Relaxed crystal structures

SnV3N3 (R-3c), relaxed in r2SCAN:
{"group": "R-3c", "cell": {"a": 7.493, "c": 9.833}, "sites": [["Sn", "6b", 0, 0, 0], ["V", "18e", 0.2031, 0, 0.25], ["N", "18e", 0.6847, 0, 0.25]]}

V3SnN (R-3c), relaxed in r2SCAN:
{"group": "R-3c", "cell": {"a": 5.924, "c": 13.443}, "sites": [["V", "18e", 0.4695, 0, 0.25], ["Sn", "6a", 0, 0, 0.25], ["N", "6b", 0, 0, 0]]}

V3Os (Fm-3m), relaxed in r2SCAN:
{"group": "Fm-3m", "cell": {"a": 5.962}, "sites": [["Os", "4a", 0, 0, 0], ["V", "4b", 0.5, 0.5, 0.5], ["V", "8c", 0.25, 0.25, 0.25]]}

V3IrN (R-3c), relaxed in r2SCAN:
{"group": "R-3c", "cell": {"a": 5.518, "c": 13.467}, "sites": [["V", "18e", 0.4647, 0, 0.25], ["Ir", "6a", 0, 0, 0.25], ["N", "6b", 0, 0, 0]]}

V3GaN (I4mm), relaxed in r2SCAN:
{"group": "I4mm", "cell": {"a": 3.834, "c": 8.285}, "sites": [["V", "2a", 0, 0, 0], ["V", "4b", 0, 0.5, 0.2067], ["Ga", "2a", 0, 0, 0.4613], ["N", "2a", 0, 0, 0.7671]]}

V3Al (Fm-3m), relaxed in PBE:
{"group": "Fm-3m", "cell": {"a": 6.09}, "sites": [["Al", "4a", 0, 0, 0], ["V", "4b", 0.5, 0.5, 0.5], ["V", "8c", 0.25, 0.25, 0.25]]}
